Relaxed structures from a DFT study of these cases:
- a 2-atom Mo cluster on monolayer 1T-HfS2
- a single Mo adatom on monolayer 1T-HfS2
- a 3-atom Mo cluster on monolayer 1T-HfS2
- a 4-atom Mo cluster on monolayer 1T-HfS2
- a 5-atom Mo cluster on monolayer 1T-HfS2
- a 6-atom Mo cluster on monolayer 1T-HfS2

They can include metastable forms and reference structures, such as a clean host or a free molecule. Learned potentials proposed many of the starting structures, and made any amorphous part.

A slab (Hf16Mo5S32), relaxed in rev-vdW-DF2:
53
Lattice="14.5171 0 0 7.2586 12.5722 0 0 0 21.3752" pbc="T T F"
S 3.632 2.152 1.934
S 16.376 5.264 1.893
S 10.884 8.351 1.939
S 14.568 8.355 1.932
S 9.045 11.538 1.94
S 12.749 11.552 1.881
S 7.246 2.113 1.99
S 14.49 2.114 2.043
S 9.067 5.234 1.997
S 12.704 5.206 2.043
S 5.447 5.271 1.99
S 7.244 8.373 1.99
S 18.177 8.367 1.989
S 16.341 11.505 1.989
S 19.954 11.522 1.997
S 10.885 2.093 2.068
Hf 3.668 0.001 3.29
Hf 12.723 9.462 3.289
Hf 14.514 0.02 3.404
Hf 9.018 3.139 3.414
Hf 5.4 3.183 3.433
Hf 16.366 3.235 3.385
Hf 10.904 6.274 3.404
Hf 14.614 6.27 3.385
Hf 9.072 9.429 3.404
Hf 16.344 9.371 3.431
Hf 18.114 12.526 3.414
Hf 7.266 0.004 3.457
Hf 3.629 6.286 3.49
Hf 7.248 6.286 3.456
Hf 5.439 9.42 3.455
Hf 12.661 3.119 3.584
S 5.422 1.023 4.84
S 10.929 10.5 4.782
S 14.485 10.469 4.84
S 1.93 0.99 4.866
S 9.054 1.037 4.918
S 7.232 4.197 4.898
S 14.482 4.171 4.871
S 5.437 7.33 4.936
S 9.086 7.364 4.875
S 12.71 7.463 4.865
S 7.291 10.473 4.875
S 18.139 10.45 4.898
S 12.665 0.82 5.04
S 3.693 4.162 4.97
S 10.673 4.272 5.039
S 16.338 7.404 4.97
Mo 16.189 5.157 5.741
Mo 14.588 2.157 5.901
Mo 12.79 5.27 5.9
Mo 12.172 2.836 6.396
Mo 14.07 3.934 7.459

A slab (Hf16Mo5S32), relaxed in PBEsol:
53
Lattice="14.3895 0 0 7.1948 12.4617 0 0 0 21.1873" pbc="T T F"
S 16.228 5.215 1.841
S 10.814 2.09 1.924
S 14.399 2.06 1.878
S 5.399 5.157 1.905
S 8.976 5.181 1.874
S 12.58 5.209 1.878
S 7.217 8.321 1.903
S 17.957 8.328 1.905
S 19.767 11.414 1.874
S 3.613 2.007 1.981
S 7.188 1.993 2.041
S 10.865 8.373 1.987
S 14.336 8.356 1.981
S 9.087 11.454 1.987
S 16.111 11.459 2.041
S 12.617 11.439 2.16
Hf 10.802 0.006 3.333
Hf 9.004 3.121 3.333
Hf 16.159 3.138 3.289
Hf 7.18 6.23 3.341
Hf 10.787 6.239 3.264
Hf 14.394 6.195 3.288
Hf 17.978 6.226 3.324
Hf 5.388 9.334 3.341
Hf 7.199 12.452 3.263
Hf 5.376 3.133 3.412
Hf 12.64 3.143 3.373
Hf 8.979 9.338 3.394
Hf 16.193 9.32 3.412
Hf 3.605 0.016 3.556
Hf 7.227 0.018 3.618
Hf 12.608 9.345 3.556
S 3.576 4.174 4.805
S 7.178 4.18 4.81
S 14.654 4.306 4.832
S 16.195 7.241 4.805
S 5.391 7.266 4.781
S 8.983 7.264 4.788
S 7.185 10.379 4.788
S 18.002 10.358 4.81
S 12.618 0.601 4.932
S 10.424 4.397 4.935
S 10.749 10.36 4.939
S 1.671 1.106 4.951
S 5.379 1.101 4.974
S 9.125 1.115 5.005
S 12.586 7.124 4.951
S 14.435 10.339 4.974
Mo 11.27 2.353 5.703
Mo 14.021 2.32 5.825
Mo 12.617 4.751 5.825
Mo 13.959 3.906 7.704
Mo 12.069 2.814 7.852

A slab (Hf16Mo5S32), relaxed in rev-vdW-DF2:
53
Lattice="14.5171 0 0 7.2586 12.5722 0 0 0 21.3752" pbc="T T F"
S 14.523 2.074 1.908
S 5.448 5.207 1.934
S 9.055 5.229 1.904
S 12.687 5.253 1.908
S 16.373 5.262 1.861
S 7.277 8.392 1.933
S 18.121 8.401 1.934
S 19.944 11.513 1.903
S 3.647 2.027 2.003
S 10.913 2.11 1.96
S 10.957 8.444 2.011
S 14.467 8.431 2.003
S 9.163 11.553 2.011
S 7.255 2.017 2.065
S 16.261 11.56 2.065
S 12.729 11.539 2.18
Hf 16.302 3.162 3.308
Hf 10.882 6.296 3.295
Hf 14.518 6.25 3.308
Hf 7.264 12.562 3.294
Hf 10.899 0.006 3.361
Hf 5.423 3.164 3.442
Hf 9.084 3.15 3.362
Hf 12.755 3.173 3.425
Hf 7.243 6.286 3.382
Hf 18.134 6.279 3.357
Hf 5.436 9.416 3.381
Hf 9.057 9.42 3.426
Hf 16.34 9.401 3.442
Hf 3.638 0.016 3.58
Hf 7.29 0.018 3.64
Hf 12.72 9.429 3.58
S 3.608 4.208 4.838
S 7.238 4.214 4.848
S 5.436 7.329 4.822
S 9.061 7.335 4.826
S 16.336 7.307 4.838
S 18.157 10.448 4.848
S 7.253 10.466 4.826
S 14.785 4.345 4.856
S 12.733 0.603 4.974
S 1.688 1.115 4.979
S 5.428 1.106 5.004
S 9.206 1.124 5.034
S 10.516 4.44 4.977
S 12.698 7.19 4.979
S 14.56 10.434 5.004
S 10.848 10.454 4.97
Mo 11.392 2.386 5.769
Mo 14.14 2.354 5.895
Mo 12.738 4.782 5.894
Mo 14.072 3.934 7.792
Mo 12.165 2.832 7.934

A slab (Hf16Mo6S32, net moment 2 μB), relaxed in r2SCAN+rVV10:
54
Lattice="14.534 0 0 7.267 12.5868 0 0 0 21.4" pbc="T T F"
S 10.973 2.038 1.872
S 9.052 5.31 1.889
S 12.761 5.263 1.947
S 10.895 8.423 1.943
S 9.004 11.517 1.938
S 16.384 11.489 1.916
S 7.188 2.108 2.037
S 14.552 2.06 1.979
S 7.187 8.424 2.026
S 14.579 8.377 2.006
S 19.964 11.501 2.039
S 12.763 11.554 1.963
S 3.68 2.163 2.083
S 5.426 5.228 2.064
S 16.404 5.252 2.076
S 18.155 8.347 2.116
Hf 9.16 3.126 3.124
Hf 10.837 12.526 3.242
Hf 10.942 6.316 3.349
Hf 16.305 3.102 3.414
Hf 12.722 3.155 3.368
Hf 14.561 6.309 3.449
Hf 7.276 6.358 3.36
Hf 9.084 9.437 3.423
Hf 12.746 9.463 3.368
Hf 14.694 12.529 3.42
Hf 16.337 9.482 3.519
Hf 19.894 9.478 3.519
Hf 18.117 12.539 3.48
Hf 21.737 12.561 3.486
Hf 5.471 3.214 3.628
Hf 3.66 6.267 3.584
S 10.886 4.202 4.741
S 9.164 1.301 4.804
S 9.103 7.34 4.825
S 12.684 7.342 4.832
S 10.871 10.506 4.81
S 5.418 0.84 4.86
S 1.843 0.998 4.85
S 12.691 1.077 4.879
S 14.476 4.177 4.855
S 7.559 4.27 4.941
S 14.411 10.418 4.943
S 7.285 10.489 4.904
S 5.506 7.38 5.005
S 16.322 7.355 4.969
S 18.162 10.499 5.037
S 3.4 4.146 5.095
Mo 16.21 11.761 5.702
Mo 5.478 5.057 5.781
Mo 4.934 2.596 6.439
Mo 6.609 0.486 7.109
Mo 6.964 3.269 7.08
Mo 8.59 1.3 7.246

A slab (Hf16Mo6S32, net moment 2 μB), relaxed in r2SCAN+rVV10:
54
Lattice="14.534 0 0 7.267 12.5868 0 0 0 21.4" pbc="T T F"
S 3.598 2.12 1.912
S 7.266 2.111 1.934
S 10.947 2.124 1.888
S 14.536 8.349 1.912
S 12.706 11.531 1.919
S 16.362 11.531 1.934
S 14.54 2.067 1.98
S 5.51 5.31 2.039
S 9.036 5.312 2.045
S 12.694 5.265 1.98
S 16.376 5.259 1.98
S 18.254 8.41 2.039
S 20.019 11.463 2.045
S 10.816 8.412 2.056
S 9.059 11.454 2.056
S 7.274 8.395 2.213
Hf 3.65 0.003 3.309
Hf 10.889 0.007 3.312
Hf 5.444 3.145 3.304
Hf 9.084 3.133 3.311
Hf 16.346 9.436 3.305
Hf 12.728 9.453 3.309
Hf 12.709 3.142 3.386
Hf 16.341 3.147 3.403
Hf 14.53 6.285 3.403
Hf 14.515 12.576 3.447
Hf 14.53 0.011 3.472
Hf 10.909 6.285 3.472
Hf 18.157 6.287 3.467
Hf 7.269 6.285 3.601
Hf 19.978 9.446 3.601
Hf 9.107 9.453 3.623
S 1.831 1.056 4.844
S 12.699 1.062 4.845
S 5.205 1.195 4.827
S 9.326 1.189 4.806
S 3.634 4.184 4.843
S 10.902 4.174 4.845
S 14.528 4.192 4.835
S 16.34 7.348 4.843
S 12.73 7.351 4.844
S 14.537 10.203 4.826
S 7.262 4.061 4.982
S 5.408 7.318 4.997
S 9.124 7.313 5.004
S 7.261 10.538 5.004
S 11.012 10.553 4.999
S 18.048 10.552 4.982
Mo 7.276 1.64 5.898
Mo 13.113 11.766 5.892
Mo 15.959 11.774 5.897
Mo 6.007 0.648 7.93
Mo 8.403 0.658 7.922
Mo 14.463 11.172 7.928

A slab (Hf16Mo6S32), relaxed in r2SCAN+rVV10:
54
Lattice="14.534 0 0 7.267 12.5868 0 0 0 21.4" pbc="T T F"
S 10.966 2.038 1.879
S 9.052 5.321 1.898
S 12.758 5.265 1.94
S 8.999 11.506 1.934
S 16.381 11.493 1.919
S 7.207 2.101 2.021
S 14.551 2.06 1.975
S 5.434 5.24 2.042
S 7.195 8.404 2.041
S 10.893 8.428 1.956
S 14.573 8.388 2.008
S 19.955 11.498 2.037
S 12.768 11.561 1.987
S 3.676 2.156 2.064
S 16.4 5.251 2.068
S 18.148 8.345 2.118
Hf 9.155 3.145 3.135
Hf 10.816 12.523 3.238
Hf 10.937 6.312 3.348
Hf 16.306 3.108 3.41
Hf 12.716 3.154 3.359
Hf 7.271 6.331 3.423
Hf 14.553 6.308 3.442
Hf 9.071 9.425 3.433
Hf 12.742 9.461 3.382
Hf 14.706 12.53 3.438
Hf 16.339 9.484 3.524
Hf 19.91 9.467 3.5
Hf 18.108 12.541 3.493
Hf 21.732 12.56 3.473
Hf 5.48 3.227 3.562
Hf 3.651 6.27 3.582
S 10.906 4.208 4.746
S 5.408 0.883 4.849
S 1.84 0.996 4.841
S 9.158 1.312 4.817
S 14.481 4.179 4.849
S 9.115 7.34 4.849
S 12.69 7.34 4.837
S 10.872 10.516 4.812
S 12.696 1.077 4.875
S 7.576 4.234 4.935
S 7.281 10.493 4.904
S 5.492 7.378 5.001
S 16.32 7.35 4.964
S 14.419 10.42 4.959
S 18.172 10.491 5.034
S 3.413 4.134 5.083
Mo 5.498 5.049 5.743
Mo 16.229 11.764 5.701
Mo 4.957 2.592 6.455
Mo 6.588 0.494 7.083
Mo 7.014 3.238 7.101
Mo 8.583 1.315 7.25

A slab (Hf16Mo6S32, net moment 2 μB), relaxed in r2SCAN+rVV10:
54
Lattice="14.534 0 0 7.267 12.5868 0 0 0 21.4" pbc="T T F"
S 12.732 5.24 1.931
S 14.595 8.341 1.882
S 12.681 11.597 1.911
S 16.374 11.555 1.938
S 3.574 2.098 2.013
S 7.261 2.126 1.956
S 10.919 2.096 1.97
S 14.526 2.053 2.046
S 5.391 5.219 1.954
S 16.345 5.232 2.009
S 9.146 5.272 2.017
S 18.197 8.36 1.987
S 9.081 11.497 2.028
S 20.012 11.528 2.027
S 7.314 8.444 2.111
S 10.826 8.394 2.107
Hf 12.799 9.435 3.147
Hf 7.208 6.228 3.282
Hf 3.613 0.032 3.396
Hf 7.297 0.017 3.363
Hf 10.919 0.015 3.413
Hf 5.437 3.134 3.431
Hf 9.1 3.16 3.383
Hf 12.711 3.17 3.444
Hf 16.289 3.19 3.435
Hf 16.363 9.446 3.36
Hf 19.956 9.421 3.443
Hf 11.065 6.246 3.506
Hf 14.49 6.235 3.491
Hf 18.115 6.282 3.474
Hf 7.292 12.548 3.5
Hf 9.074 9.518 3.656
S 5.462 1.036 4.838
S 9.062 1.04 4.833
S 7.239 4.187 4.826
S 12.868 7.612 4.849
S 14.533 10.494 4.76
S 18.101 10.497 4.849
S 12.695 1.071 4.901
S 10.825 4.084 4.949
S 3.634 4.188 4.885
S 9.02 7.129 4.924
S 5.472 7.299 4.876
S 16.347 7.373 4.878
S 1.833 1.106 4.957
S 14.544 4.159 4.982
S 11.167 10.542 4.995
S 6.986 10.554 5.07
Mo 12.635 5.454 5.715
Mo 9.102 11.401 5.8
Mo 8.375 8.955 6.382
Mo 10.524 6.932 7.046
Mo 10.454 9.396 7.044
Mo 12.643 7.461 7.267

A slab (Hf16Mo6S32, net moment 2 μB), relaxed in r2SCAN+rVV10:
54
Lattice="14.534 0 0 7.267 12.5868 0 0 0 21.4" pbc="T T F"
S 14.536 1.919 1.814
S 12.563 5.334 1.813
S 16.507 5.334 1.816
S 3.74 2.037 1.924
S 10.795 2.037 1.924
S 14.535 8.514 1.924
S 7.266 2.105 2.061
S 5.482 5.271 2.076
S 9.051 5.269 2.075
S 7.267 8.391 2.131
S 10.863 8.408 2.074
S 18.207 8.406 2.077
S 9.078 11.497 2.074
S 12.712 11.535 2.059
S 16.358 11.534 2.062
S 19.991 11.497 2.075
Hf 1.846 3.13 3.123
Hf 12.689 3.13 3.118
Hf 14.534 6.327 3.121
Hf 7.266 0 3.519
Hf 14.534 0.02 3.519
Hf 5.447 3.164 3.47
Hf 9.08 3.16 3.467
Hf 7.264 6.288 3.542
Hf 10.916 6.284 3.514
Hf 18.147 6.281 3.525
Hf 9.087 9.443 3.542
Hf 12.704 9.435 3.466
Hf 16.365 9.43 3.471
Hf 19.979 9.441 3.542
Hf 10.887 12.58 3.467
Hf 18.18 12.577 3.469
S 14.533 4.196 4.202
S 1.861 1.136 4.893
S 5.443 1.052 4.92
S 9.091 1.054 4.92
S 12.675 1.139 4.893
S 3.58 4.112 4.897
S 10.957 4.116 4.891
S 7.268 4.168 4.949
S 12.814 7.334 4.891
S 16.252 7.336 4.896
S 10.925 10.503 4.947
S 14.533 10.481 4.92
S 18.144 10.503 4.95
S 5.413 7.321 4.988
S 9.123 7.32 4.984
S 7.268 10.533 4.986
Mo 14.539 2.55 5.786
Mo 13.113 5.018 5.793
Mo 15.963 5.017 5.781
Mo 13.345 3.507 7.842
Mo 15.735 3.498 7.828
Mo 14.533 5.573 7.836

A slab (Hf16Mo6S32), relaxed in r2SCAN+rVV10:
54
Lattice="14.534 0 0 7.267 12.5868 0 0 0 21.4" pbc="T T F"
S 17.736 8.142 1.408
S 3.632 2.123 1.88
S 7.304 2.119 1.901
S 12.739 11.524 1.88
S 14.491 2.145 2.024
S 16.24 5.24 1.957
S 5.522 5.325 1.963
S 10.92 8.33 2.024
S 14.475 8.297 1.958
S 9.064 11.526 1.992
S 16.457 11.559 1.963
S 10.955 2.135 2.06
S 12.692 5.23 2.131
S 9.143 5.272 2.06
S 7.326 8.357 2.305
S 19.984 11.607 2.305
Hf 19.595 9.215 2.52
Hf 3.692 0.034 3.303
Hf 5.44 3.142 3.309
Hf 18.12 6.315 3.276
Hf 16.345 9.388 3.276
Hf 14.525 12.581 3.309
Hf 9.092 3.151 3.397
Hf 16.367 3.209 3.379
Hf 12.78 9.423 3.38
Hf 10.781 0.13 3.542
Hf 0.139 0.154 3.478
Hf 7.32 6.125 3.541
Hf 14.567 6.312 3.517
Hf 9.287 9.483 3.478
Hf 12.728 3.172 3.585
Hf 10.928 6.29 3.586
S 5.47 1.06 4.759
S 3.651 4.175 4.768
S 14.525 10.514 4.768
S 1.967 1.128 4.85
S 8.941 1.114 4.89
S 7.252 4.04 4.89
S 14.611 4.185 4.937
S 12.747 7.414 4.937
S 16.395 7.368 4.885
Mo 6.751 8.665 4.873
S 11.044 10.579 4.85
Mo 19.963 10.954 4.873
S 12.742 1.04 5.006
S 10.858 4.171 4.974
S 9.088 7.368 5.006
Mo 18.616 8.65 5.005
S 7.851 10.826 5.187
S 5.419 6.64 5.292
S 17.544 10.813 5.292
Mo 5.5 8.117 7.237
Mo 6.681 10.149 7.156
Mo 18.865 10.145 7.237

A slab (Hf16Mo6S32, net moment 0.5 μB), relaxed in PBEsol:
54
Lattice="14.3895 0 0 7.1948 12.4617 0 0 0 21.1873" pbc="T T F"
S 10.892 2.022 1.829
S 16.272 11.368 1.829
S 7.104 2.101 1.949
S 12.625 5.199 1.908
S 8.93 5.273 1.859
S 10.749 8.333 1.886
S 14.441 8.281 1.915
S 8.906 11.41 1.943
S 12.602 11.446 1.885
S 14.423 2.034 1.973
S 5.374 5.156 2.004
S 16.255 5.186 2.035
S 7.09 8.344 2.021
S 18.007 8.281 2.047
S 19.784 11.407 2.021
S 3.651 2.117 2.074
Hf 9.074 3.099 3.073
Hf 10.805 6.249 3.305
Hf 12.605 9.345 3.277
Hf 10.726 12.375 3.267
Hf 14.558 12.397 3.264
Hf 12.597 3.13 3.354
Hf 16.143 3.065 3.402
Hf 7.149 6.274 3.378
Hf 14.416 6.256 3.388
Hf 8.96 9.326 3.412
Hf 16.193 9.387 3.445
Hf 17.944 12.436 3.449
Hf 3.642 6.242 3.501
Hf 19.694 9.394 3.53
Hf 21.51 12.426 3.503
Hf 5.424 3.146 3.584
S 9.001 1.284 4.731
S 10.752 4.157 4.721
S 14.349 4.155 4.84
S 9.01 7.248 4.821
S 12.56 7.278 4.782
S 14.26 10.33 4.83
S 10.785 10.364 4.785
S 5.466 0.751 4.867
S 1.857 1.006 4.882
S 12.55 1.082 4.884
S 7.475 4.187 4.936
S 16.162 7.295 4.906
S 7.23 10.391 4.928
S 5.423 7.383 5.029
S 17.948 10.424 5.024
S 3.427 4.164 5.067
Mo 15.986 11.631 5.631
Mo 5.468 5.104 5.687
Mo 4.821 2.525 6.271
Mo 6.841 3.202 6.981
Mo 6.518 0.489 7.101
Mo 8.485 1.307 7.116

A slab (Hf16Mo6S32), relaxed in rev-vdW-DF2:
54
Lattice="14.5171 0 0 7.2586 12.5722 0 0 0 21.3752" pbc="T T F"
S 10.987 2.038 1.847
S 12.737 5.25 1.939
S 9.018 5.324 1.881
S 10.849 8.408 1.922
S 12.722 11.544 1.926
S 16.404 11.47 1.861
S 7.177 2.111 1.98
S 14.542 2.055 1.987
S 5.421 5.198 2.036
S 7.16 8.419 2.039
S 14.562 8.357 1.954
S 8.992 11.508 1.961
S 19.953 11.508 2.04
S 3.68 2.14 2.092
S 16.393 5.238 2.061
S 18.158 8.353 2.072
Hf 9.155 3.126 3.082
Hf 10.908 6.305 3.346
Hf 12.716 9.43 3.319
Hf 10.822 12.493 3.289
Hf 14.692 12.506 3.322
Hf 16.282 3.087 3.414
Hf 12.707 3.159 3.383
Hf 7.218 6.336 3.395
Hf 14.549 6.31 3.43
Hf 9.046 9.413 3.448
Hf 3.678 6.291 3.533
Hf 16.332 9.473 3.484
Hf 19.87 9.472 3.539
Hf 18.097 12.542 3.483
Hf 21.7 12.534 3.52
Hf 5.474 3.166 3.633
S 9.106 1.309 4.768
S 10.85 4.191 4.754
S 12.672 7.341 4.828
S 10.875 10.463 4.826
S 5.498 0.777 4.893
S 1.863 1.016 4.9
S 12.666 1.085 4.912
S 14.478 4.184 4.873
S 9.085 7.315 4.855
S 16.31 7.358 4.947
S 14.392 10.411 4.888
S 7.539 4.229 4.951
S 7.287 10.487 4.953
S 3.444 4.191 5.107
S 5.473 7.446 5.055
S 18.109 10.508 5.059
Mo 5.514 5.136 5.729
Mo 16.133 11.752 5.68
Mo 4.893 2.564 6.352
Mo 6.917 3.256 7.04
Mo 6.619 0.506 7.184
Mo 8.584 1.331 7.205

A slab (Hf16Mo6S32, net moment 2 μB), relaxed in PBEsol:
54
Lattice="14.3895 0 0 7.1948 12.4617 0 0 0 21.1873" pbc="T T F"
S 14.389 1.88 1.768
S 12.42 5.291 1.768
S 16.358 5.291 1.768
S 3.727 2.002 1.866
S 10.662 2.002 1.867
S 14.389 8.458 1.867
S 7.195 2.091 2.009
S 5.431 5.226 2.042
S 8.959 5.226 2.043
S 10.745 8.321 2.043
S 18.034 8.321 2.042
S 8.982 11.376 2.043
S 12.578 11.416 2.009
S 16.201 11.416 2.009
S 19.797 11.376 2.042
S 7.195 8.308 2.106
Hf 1.856 3.082 3.052
Hf 12.533 3.082 3.053
Hf 14.389 6.297 3.052
Hf 5.402 3.134 3.439
Hf 8.987 3.134 3.438
Hf 12.572 9.342 3.439
Hf 16.207 9.342 3.438
Hf 10.779 12.447 3.439
Hf 18 12.447 3.438
Hf 7.195 0 3.469
Hf 14.39 0.022 3.508
Hf 7.195 6.226 3.521
Hf 10.811 6.22 3.508
Hf 17.968 6.22 3.507
Hf 8.998 9.349 3.522
Hf 19.781 9.349 3.521
S 14.39 4.154 4.103
S 5.396 1.038 4.887
S 8.994 1.038 4.887
S 1.861 1.144 4.868
S 12.528 1.143 4.868
S 3.538 4.047 4.868
S 10.852 4.047 4.868
S 7.195 4.12 4.935
S 12.713 7.271 4.868
S 16.066 7.271 4.868
S 10.822 10.402 4.935
S 14.39 10.385 4.887
S 17.957 10.402 4.935
S 5.353 7.245 4.977
S 9.036 7.245 4.978
S 7.195 10.434 4.978
Mo 14.389 2.505 5.667
Mo 12.962 4.978 5.667
Mo 15.818 4.979 5.666
Mo 13.2 3.467 7.719
Mo 15.579 3.468 7.72
Mo 14.391 5.527 7.719

A slab (Hf16Mo6S32, net moment 2 μB), relaxed in rev-vdW-DF2:
54
Lattice="14.5171 0 0 7.2586 12.5722 0 0 0 21.3752" pbc="T T F"
S 14.518 1.905 1.798
S 12.538 5.334 1.797
S 16.497 5.333 1.799
S 3.75 2.025 1.894
S 10.767 2.025 1.893
S 14.517 8.521 1.894
S 7.258 2.104 2.037
S 12.695 11.52 2.037
S 16.34 11.52 2.038
S 5.478 5.271 2.065
S 9.039 5.27 2.065
S 7.259 8.382 2.127
S 10.843 8.396 2.065
S 18.192 8.395 2.065
S 9.063 11.479 2.065
S 19.972 11.479 2.065
Hf 1.867 3.113 3.094
Hf 12.65 3.113 3.092
Hf 14.517 6.346 3.093
Hf 7.259 0 3.515
Hf 14.518 0.024 3.535
Hf 5.449 3.162 3.464
Hf 9.065 3.16 3.463
Hf 7.258 6.281 3.547
Hf 10.908 6.275 3.534
Hf 18.125 6.274 3.537
Hf 9.077 9.432 3.548
Hf 12.684 9.427 3.463
Hf 16.351 9.425 3.463
Hf 19.957 9.431 3.547
Hf 10.876 12.558 3.464
Hf 18.159 12.557 3.463
S 14.516 4.191 4.157
S 1.873 1.145 4.902
S 5.44 1.05 4.925
S 9.078 1.05 4.924
S 12.644 1.146 4.901
S 3.575 4.091 4.903
S 10.944 4.091 4.9
S 12.816 7.336 4.901
S 16.218 7.336 4.902
S 14.517 10.472 4.925
S 7.259 4.158 4.965
S 5.403 7.31 5.009
S 9.115 7.31 5.008
S 7.259 10.524 5.008
S 10.916 10.493 4.965
S 18.118 10.493 4.965
Mo 14.518 2.536 5.747
Mo 13.085 5.018 5.748
Mo 15.951 5.018 5.745
Mo 13.318 3.499 7.808
Mo 15.717 3.497 7.806
Mo 14.516 5.576 7.807
